Relaxed structures: Fm-3m Ir(110) on P63/mmc Li3P(10-10)

6 cells of Ir(110) on 2 of Li3P(10-10), with [001] along [0001]; the film is strained by +3.8% and −1.7% in the plane and −0.2% along its normal. The learned potential PET-MAD placed the film on the substrate, for up to three pairs of terminations. DFT then relaxed up to 6 Å on each side of the interface, with the rest of the substrate held and the rest of the film rigid, and the same atoms of each slab alone.

The interface (Ir54Li84P28), relaxed in r2SCAN+rVV10:
166
Lattice="0 7.5338 0 -8.4421 0 0 0 0 50.4" pbc="T T F"
Li -6.325 5.649 6.793
Li -2.104 5.649 6.793
P -8.437 5.648 8.005
P -4.216 5.648 8.005
Li -8.44 0.558 8.062
Li -4.219 0.558 8.062
Li -4.224 3.203 8.062
Li -0.003 3.203 8.062
P -6.33 1.881 9.064
P -2.109 1.881 9.064
Li -6.334 4.408 9.197
Li -2.113 4.408 9.197
Li -6.329 6.889 9.201
Li -2.108 6.889 9.201
Li -4.22 1.877 10.372
Li 0.001 1.877 10.372
Li -8.441 5.645 10.42
Li -4.219 5.645 10.42
Li -6.334 0.635 11.605
Li -2.113 0.635 11.605
Li -6.332 3.132 11.604
Li -2.111 3.132 11.604
P -6.33 5.651 11.627
P -2.109 5.651 11.627
P -4.221 1.883 12.818
P 0 1.883 12.818
Li -4.221 4.399 12.818
Li 0 4.399 12.818
Li -4.221 6.902 12.818
Li 0 6.902 12.818
Li -6.332 1.883 14.036
Li -2.111 1.883 14.036
Li -6.332 5.65 14.036
Li -2.111 5.65 14.036
Li -4.221 0.632 15.255
Li 0 0.632 15.255
Li -4.221 3.135 15.255
Li 0 3.135 15.255
P -4.221 5.65 15.255
P 0 5.65 15.255
P -6.332 1.883 16.473
P -2.111 1.883 16.473
Li -6.332 4.399 16.473
Li -2.111 4.399 16.473
Li -6.332 6.902 16.473
Li -2.111 6.902 16.473
Li -4.221 1.883 17.692
Li 0 1.883 17.692
Li -4.221 5.65 17.692
Li 0 5.65 17.692
Li -6.332 0.632 18.91
Li -2.111 0.632 18.91
Li -6.332 3.135 18.91
Li -2.111 3.135 18.91
P -6.332 5.65 18.91
P -2.111 5.65 18.91
P -4.221 1.883 20.129
P 0 1.883 20.129
Li -4.221 4.399 20.129
Li 0 4.399 20.129
Li -4.221 6.902 20.129
Li 0 6.902 20.129
Li -6.332 1.883 21.347
Li -2.111 1.883 21.347
Li -6.332 5.65 21.347
Li -2.111 5.65 21.347
Li -4.221 0.632 22.566
Li 0 0.632 22.566
Li -4.221 3.135 22.566
Li 0 3.135 22.566
P -4.221 5.65 22.566
P 0 5.65 22.566
P -6.332 1.883 23.784
P -2.111 1.883 23.784
Li -6.332 4.399 23.784
Li -2.111 4.399 23.784
Li -6.332 6.902 23.784
Li -2.111 6.902 23.784
Li -4.221 1.883 25.003
Li 0 1.883 25.003
Li -4.221 5.65 25.003
Li 0 5.65 25.003
Li -6.332 0.632 26.221
Li -2.111 0.632 26.221
Li -6.332 3.135 26.221
Li -2.111 3.135 26.221
P -6.332 5.65 26.221
P -2.111 5.65 26.221
P -4.261 1.897 27.321
Li -4.197 4.346 27.274
P -8.423 1.898 27.39
Li -0.026 4.415 27.352
Li -4.172 6.973 27.377
Li -0.06 6.893 27.519
Li -2.136 1.945 28.441
Li -6.339 1.742 28.593
Li -6.219 5.643 28.974
Li -8.315 3.228 29.737
Li -2.263 4.552 29.732
Li -8.384 0.802 29.763
Li -4.352 2.325 29.78
Li -2.304 7.077 29.852
P -8.402 5.798 30.245
P -2.09 2.053 30.661
P -4.118 5.793 30.881
P -6.534 2.013 31.028
Li -6.54 7.204 31.372
Li -6.542 4.336 31.459
Li -3.884 0.47 31.633
Li -3.78 3.682 31.743
Li -0.975 0.128 31.785
Li -0.985 3.976 31.76
Ir -7.987 2.05 32.92
Ir -8.102 5.815 32.936
Ir -2.522 5.824 32.909
Ir -2.359 2.038 33.008
Ir -5.272 2.055 32.984
Ir -5.208 5.816 32.99
Ir -6.639 0.143 34.295
Ir -3.849 0.193 34.31
Ir -1.007 0.161 34.289
Ir -3.841 3.908 34.321
Ir -1.016 3.936 34.281
Ir -6.642 3.957 34.299
Ir -2.416 2.048 35.636
Ir -8.059 2.051 35.606
Ir -5.249 2.051 35.633
Ir -8.063 5.815 35.586
Ir -5.237 5.815 35.627
Ir -2.419 5.819 35.587
Ir -6.652 0.166 36.995
Ir -3.83 0.164 37.001
Ir -1.016 0.163 37.003
Ir -6.653 3.934 36.998
Ir -3.829 3.937 37.005
Ir -1.016 3.937 37.001
Ir -8.054 2.05 38.366
Ir -5.24 2.05 38.366
Ir -2.426 2.05 38.366
Ir -8.054 5.817 38.366
Ir -5.24 5.817 38.366
Ir -2.426 5.817 38.366
Ir -6.647 0.166 39.679
Ir -3.833 0.166 39.679
Ir -1.019 0.166 39.679
Ir -6.647 3.933 39.679
Ir -3.833 3.933 39.679
Ir -1.019 3.933 39.679
Ir -8.051 2.05 41.055
Ir -5.237 2.05 41.055
Ir -2.423 2.05 41.055
Ir -8.051 5.817 41.055
Ir -5.237 5.817 41.055
Ir -2.423 5.817 41.055
Ir -6.644 0.167 42.451
Ir -3.829 0.167 42.451
Ir -1.016 0.167 42.451
Ir -6.644 3.934 42.451
Ir -3.829 3.934 42.451
Ir -1.016 3.934 42.451
Ir -8.051 2.05 43.646
Ir -5.237 2.05 43.646
Ir -2.423 2.05 43.646
Ir -8.051 5.816 43.646
Ir -5.237 5.816 43.646
Ir -2.423 5.816 43.646

The strained slab of Fm-3m Ir(110) alone (Ir54), relaxed in r2SCAN+rVV10:
54
Lattice="0 7.5338 0 -8.4421 0 0 0 0 24" pbc="T T F"
Ir -8.054 2.057 6.713
Ir -5.24 2.057 6.713
Ir -2.426 2.057 6.713
Ir -8.054 5.824 6.713
Ir -5.24 5.824 6.713
Ir -2.426 5.824 6.713
Ir -6.647 0.173 7.918
Ir -3.833 0.173 7.918
Ir -1.019 0.173 7.918
Ir -6.647 3.94 7.918
Ir -3.833 3.94 7.918
Ir -1.019 3.94 7.918
Ir -8.054 2.057 9.293
Ir -5.24 2.057 9.293
Ir -2.426 2.057 9.293
Ir -8.054 5.824 9.293
Ir -5.24 5.824 9.293
Ir -2.426 5.824 9.293
Ir -6.647 0.173 10.654
Ir -3.833 0.173 10.654
Ir -1.018 0.173 10.654
Ir -6.647 3.94 10.654
Ir -3.833 3.94 10.654
Ir -1.018 3.94 10.654
Ir -8.054 2.057 12.007
Ir -5.239 2.057 12.007
Ir -2.425 2.057 12.007
Ir -8.054 5.824 12.007
Ir -5.239 5.824 12.007
Ir -2.425 5.824 12.007
Ir -6.647 0.173 13.319
Ir -3.833 0.173 13.319
Ir -1.019 0.173 13.319
Ir -6.647 3.94 13.319
Ir -3.833 3.94 13.319
Ir -1.019 3.94 13.319
Ir -8.051 2.057 14.695
Ir -5.237 2.057 14.695
Ir -2.423 2.057 14.695
Ir -8.051 5.823 14.695
Ir -5.237 5.823 14.695
Ir -2.423 5.823 14.695
Ir -6.643 0.173 16.092
Ir -3.829 0.173 16.092
Ir -1.015 0.173 16.092
Ir -6.643 3.94 16.092
Ir -3.829 3.94 16.092
Ir -1.015 3.94 16.092
Ir -8.05 2.056 17.287
Ir -5.237 2.056 17.287
Ir -2.422 2.056 17.287
Ir -8.05 5.823 17.287
Ir -5.237 5.823 17.287
Ir -2.422 5.823 17.287
